Relaxed crystal structures

Ti10Ge7 (P-31m), relaxed in r2SCAN:
{"group": "P-31m", "cell": {"a": 7.679, "c": 5.31}, "sites": [["Ti", "2c", "1/3", "2/3", 0], ["Ti", "2d", "1/3", "2/3", 0.5], ["Ti", "6k", 0.2658, 0, 0.2623], ["Ge", "6k", 0.6111, 0, 0.2474], ["Ge", "1a", 0, 0, 0]]}

TiGe (I41/amd), relaxed in r2SCAN:
{"group": "I4_1/amd", "origin": 2, "cell": {"a": 3.667, "c": 19.072}, "sites": [["Ti", "8e", 0, 0.25, 0.1825], ["Ge", "8e", 0, 0.25, 0.048]]}

TiGe (Pnma), relaxed in r2SCAN:
{"group": "Pnma", "cell": {"a": 13.458, "b": 3.714, "c": 5.112}, "sites": [["Ti", "4c", 0.2146, 0.25, 0.5101], ["Ti", "4c", 0.964, 0.25, 0.7573], ["Ge", "4c", 0.1494, 0.25, 0.0369], ["Ge", "4c", 0.9, 0.25, 0.287]]}
